Relaxed surfaces of Nb3AlC (Cmcm)

Miller indices refer to the conventional cell with roughly a = 3.3 Å, b = 10.9 Å, c = 8.6 Å. A slab's termination, or an adsorbate's site, needn't be the most stable one. Unless it was free, the lattice is the bulk crystal's, which may come from another functional.

A (130) slab with Al4Nb4 beyond the crystal's formula (Al20C16Nb52), relaxed in r2SCAN:
88
Lattice="8.5321 0 0 0 14.5938 0 0 0 26.3562" pbc="T T F"
Nb 0.722 11.618 7.593
Nb 3.544 11.618 7.593
Al 2.133 9.263 7.795
Al 2.133 13.93 7.837
Al 6.399 0.012 8.771
Al 6.399 7.352 8.858
Nb 4.621 9.476 9.324
Nb 8.177 9.476 9.324
Nb 6.399 11.848 9.271
Nb 6.399 4.618 9.432
Nb 4.758 2.193 9.46
Nb 8.04 2.193 9.46
C 0.051 4.296 9.489
C 4.215 4.296 9.489
C 0.011 11.611 9.57
C 4.255 11.611 9.57
Al 2.133 1.234 9.811
Nb 0.38 6.384 9.822
Nb 3.886 6.384 9.822
Nb 0.313 13.739 9.807
Nb 3.953 13.739 9.807
Nb 2.133 3.9 10.024
Nb 2.133 11.147 10.018
Al 2.133 8.433 10.166
Al 6.399 9.558 11.339
Al 6.399 2.326 11.505
Nb 6.399 6.844 11.625
Nb 6.399 14.223 11.591
Nb 4.657 11.651 11.709
Nb 8.141 11.651 11.709
Nb 4.615 4.355 11.767
Nb 8.183 4.355 11.767
C 0.009 6.506 11.959
C 4.257 6.506 11.959
C 4.271 13.813 11.987
C 8.527 13.813 11.987
Nb 0.418 1.358 12.177
Nb 3.848 1.358 12.177
Nb 0.378 8.65 12.215
Nb 3.888 8.65 12.215
Nb 2.133 13.428 12.248
Nb 2.133 6.098 12.326
Al 2.133 3.408 12.622
Al 2.133 10.717 12.607
Al 6.399 4.455 13.75
Al 6.399 11.765 13.734
Nb 6.399 9.074 14.03
Nb 6.399 1.744 14.108
Nb 4.644 6.522 14.141
Nb 8.154 6.522 14.141
Nb 4.684 13.814 14.18
Nb 8.114 13.814 14.18
C 0.005 1.359 14.369
C 4.261 1.359 14.369
C 4.275 8.667 14.397
C 8.523 8.667 14.397
Nb 0.391 3.521 14.647
Nb 3.875 3.521 14.647
Nb 0.349 10.817 14.59
Nb 3.917 10.817 14.59
Nb 2.133 8.328 14.731
Nb 2.133 0.949 14.765
Al 2.133 12.847 14.851
Al 2.133 5.615 15.017
Al 6.399 6.739 16.19
Nb 6.399 4.025 16.338
Nb 6.399 11.273 16.332
Nb 4.579 1.434 16.549
Nb 8.219 1.434 16.549
Nb 4.646 8.789 16.535
Nb 8.152 8.789 16.535
Al 6.399 13.939 16.545
C 4.277 3.562 16.786
C 8.522 3.562 16.786
Nb 2.133 10.555 16.924
C 4.317 10.876 16.867
C 8.481 10.876 16.867
Nb 0.492 12.98 16.896
Nb 3.774 12.98 16.896
Nb 0.355 5.696 17.032
Nb 3.911 5.696 17.032
Nb 2.133 3.324 17.085
Al 2.133 7.821 17.498
Al 2.133 0.566 17.585
Al 6.399 1.243 18.519
Al 6.399 5.909 18.562
Nb 4.988 3.554 18.763
Nb 7.81 3.554 18.763

A (130) slab with Al2 beyond the crystal's formula (Al12C10Nb30), relaxed in r2SCAN:
52
Lattice="7.2969 0 0 0 8.5321 0 0 0 28.1468" pbc="T T F"
Al 3.893 2.133 7.711
Al 5.039 6.399 8.528
Nb 2.934 4.602 9.033
Nb 2.934 8.196 9.033
C 0.811 0.03 9.176
C 0.811 4.236 9.176
Nb 0.495 6.399 9.161
Nb 6.018 0.481 9.476
Nb 6.018 3.785 9.476
Nb 1.287 2.133 9.601
Al 3.944 2.133 10.081
Al 2.833 6.399 11.009
Nb 5.545 6.399 11.257
Nb 0.777 4.662 11.453
Nb 0.777 8.137 11.453
C 5.927 4.271 11.624
C 5.927 8.528 11.624
Nb 3.754 0.301 11.908
Nb 3.754 3.966 11.908
Nb 6.303 2.133 11.961
Al 1.734 2.133 12.277
Al 0.685 6.399 13.527
Nb 3.369 6.399 13.701
Nb 5.902 4.663 13.793
Nb 5.902 8.136 13.793
C 3.756 0 14.073
C 3.756 4.266 14.073
Nb 1.61 0.397 14.354
Nb 4.144 2.133 14.446
Nb 1.61 3.869 14.354
Al 6.828 2.133 14.619
Al 5.778 6.399 15.87
Nb 3.759 4.567 16.239
Nb 1.21 6.399 16.186
Nb 3.759 8.232 16.239
C 1.586 0.005 16.523
C 1.586 4.261 16.523
Nb 6.736 0.396 16.694
Nb 6.736 3.871 16.694
Nb 1.968 2.133 16.89
Al 4.679 2.133 17.138
Al 3.569 6.399 18.066
Nb 6.226 6.399 18.545
Nb 1.495 4.747 18.671
Nb 1.495 8.051 18.671
Nb 7.018 2.133 18.985
C 6.702 4.296 18.971
C 6.702 8.502 18.971
Nb 4.579 0.336 19.114
Nb 4.579 3.93 19.114
Al 2.474 2.133 19.618
Al 3.62 6.399 20.436

A (130) slab with Al4Nb6 beyond the crystal's formula (Al22C18Nb60), relaxed in r2SCAN:
100
Lattice="8.5321 0 0 0 14.5938 0 0 0 28.1468" pbc="T T F"
Al 2.154 10.627 7.737
Al 6.373 2.177 8.537
Al 6.421 9.517 8.506
Nb 4.639 11.637 9.041
Nb 7.999 4.361 9.119
Nb 8.213 11.611 9.061
Nb 6.409 14.062 9.132
Nb 4.712 4.381 9.173
C 4.188 6.487 9.187
C 0.046 13.753 9.157
C 4.238 13.75 9.158
Nb 6.418 6.691 9.27
Al 2.12 3.417 9.419
Nb 3.829 1.225 9.521
Nb 0.393 1.253 9.51
Nb 3.852 8.59 9.46
Nb 0.511 8.656 9.503
Nb 2.135 13.29 9.597
Nb 2.137 6.111 9.721
Al 2.164 10.653 10.11
Al 6.414 11.772 11.022
Al 6.401 4.516 11.184
Nb 6.392 1.786 11.266
Nb 6.404 9.071 11.253
Nb 4.596 6.55 11.453
Nb 8.175 6.553 11.5
Nb 4.68 13.822 11.451
Nb 8.14 13.824 11.456
C 0.007 1.398 11.62
C 4.251 1.389 11.622
C 4.276 8.696 11.629
C 8.524 8.692 11.637
Nb 3.826 3.543 11.834
Nb 0.416 3.553 11.825
Nb 0.3 10.85 11.917
Nb 3.997 10.861 11.915
Nb 2.131 0.962 11.951
Nb 2.137 8.345 11.953
Al 2.134 5.619 12.328
Al 2.144 12.856 12.269
Al 6.389 6.593 13.53
Al 6.405 13.935 13.545
Nb 6.397 11.243 13.7
Nb 4.655 1.426 13.772
Nb 8.154 1.423 13.775
Nb 6.399 3.901 13.777
Nb 4.668 8.688 13.79
Nb 8.121 8.697 13.802
C 0 3.54 14.073
C 4.266 3.54 14.073
C 0 10.837 14.073
C 4.266 10.837 14.073
Nb 0.411 12.977 14.345
Nb 2.133 3.18 14.369
Nb 0.378 5.658 14.372
Nb 3.878 5.655 14.374
Nb 2.135 10.431 14.446
Nb 3.865 12.987 14.357
Al 2.143 0.488 14.617
Al 2.127 7.739 14.602
Al 6.398 1.462 15.819
Al 6.389 8.818 15.877
Nb 6.401 6.119 16.196
Nb 4.535 10.814 16.232
Nb 8.233 10.824 16.23
Nb 6.395 13.33 16.193
Nb 4.706 3.538 16.313
Nb 8.116 3.528 16.322
C 4.281 5.692 16.525
C 8.525 5.683 16.527
C 0.008 12.983 16.51
C 4.256 12.979 16.517
Nb 0.357 0.528 16.647
Nb 3.936 0.531 16.693
Nb 0.392 7.851 16.691
Nb 3.852 7.853 16.695
Nb 2.14 5.295 16.88
Nb 2.128 12.604 16.894
Al 2.131 2.565 16.962
Al 2.118 9.903 17.125
Al 6.368 11.022 18.037
Nb 6.395 0.97 18.426
Nb 6.397 8.385 18.549
Nb 8.139 5.828 18.637
Nb 4.703 5.856 18.626
Nb 8.021 13.019 18.644
Al 6.412 3.664 18.727
Nb 4.68 13.085 18.687
Nb 2.114 0.39 18.877
C 4.344 0.594 18.959
Nb 0.533 2.72 19.028
Nb 3.82 2.7 18.974
Nb 2.123 7.612 19.014
C 4.294 7.925 18.989
C 8.486 7.922 18.99
Nb 3.893 10.038 19.106
Nb 0.319 10.064 19.085
Al 2.159 4.904 19.61
Al 2.111 12.158 19.641
Al 6.378 11.048 20.41

A (130) slab with C2Nb6 beyond the crystal's formula (Al18C20Nb60), relaxed in r2SCAN:
98
Lattice="8.5321 0 0 0 14.5938 0 0 0 25.5917" pbc="T T F"
Al 6.399 12.436 7.21
Nb 4.745 0.061 7.879
Nb 8.053 0.061 7.879
C 0.066 2.127 7.899
C 4.2 2.127 7.899
Nb 4.733 7.324 7.917
Nb 8.066 7.324 7.917
C 0.06 9.389 7.934
C 4.206 9.389 7.934
Nb 6.399 9.716 7.878
Nb 6.399 2.49 7.979
Al 2.133 6.36 8.123
Al 2.133 13.607 8.142
Nb 0.363 11.474 8.225
Nb 3.903 11.474 8.225
Nb 0.469 4.171 8.294
Nb 3.797 4.171 8.294
Nb 2.133 1.685 8.464
Nb 2.133 8.993 8.495
Nb 6.399 4.84 9.745
Al 6.399 0.185 9.912
Al 6.399 7.513 9.917
Nb 6.399 12.084 9.965
Nb 4.647 2.228 10.222
Nb 8.151 2.228 10.222
Nb 4.624 9.525 10.219
Nb 8.174 9.525 10.219
C 4.267 11.689 10.339
C 8.531 11.689 10.339
C 4.285 4.405 10.351
C 8.513 4.405 10.351
Nb 0.449 6.556 10.547
Nb 3.817 6.556 10.547
Nb 0.421 13.835 10.545
Nb 3.845 13.835 10.545
Nb 2.133 11.302 10.621
Nb 2.133 3.993 10.66
Al 2.133 1.296 11.073
Al 2.133 8.619 11.103
Al 6.399 2.281 12.316
Al 6.399 9.578 12.292
Nb 4.649 4.4 12.459
Nb 8.15 4.4 12.459
Nb 6.399 6.862 12.482
Nb 4.655 11.69 12.482
Nb 8.143 11.69 12.482
Nb 6.399 14.176 12.498
C 0 6.502 12.796
C 4.266 6.502 12.796
C 0 13.799 12.796
C 4.266 13.799 12.796
Nb 0.389 1.315 13.11
Nb 3.877 1.315 13.11
Nb 2.133 6.142 13.11
Nb 0.383 8.605 13.133
Nb 3.884 8.605 13.133
Nb 2.133 13.423 13.093
Al 2.133 3.427 13.299
Al 2.133 10.724 13.275
Al 6.399 4.386 14.489
Al 6.399 11.709 14.519
Nb 6.399 9.012 14.932
Nb 6.399 1.703 14.971
Nb 4.715 6.449 15.044
Nb 8.083 6.449 15.044
Nb 4.687 13.764 15.046
Nb 8.111 13.764 15.046
C 0.019 8.6 15.24
C 4.247 8.6 15.24
C 0.001 1.316 15.252
C 4.265 1.316 15.252
Nb 0.358 3.48 15.372
Nb 3.908 3.48 15.372
Nb 0.381 10.777 15.37
Nb 3.885 10.777 15.37
Nb 2.133 0.921 15.626
Al 2.133 5.492 15.675
Al 2.133 12.82 15.679
Nb 2.133 8.165 15.846
Nb 6.399 4.011 17.097
Nb 6.399 11.32 17.128
Nb 4.735 8.834 17.298
Nb 8.064 8.834 17.298
Nb 4.629 1.531 17.367
Nb 8.169 1.531 17.367
Al 6.399 13.992 17.45
Al 6.399 6.645 17.469
Nb 2.133 10.515 17.612
Nb 2.133 3.289 17.714
C 4.326 3.616 17.658
C 8.472 3.616 17.658
Nb 0.466 5.681 17.674
Nb 3.8 5.681 17.674
C 4.333 10.878 17.693
C 8.466 10.878 17.693
Nb 0.479 12.944 17.713
Nb 3.787 12.944 17.713
Al 2.133 0.569 18.382
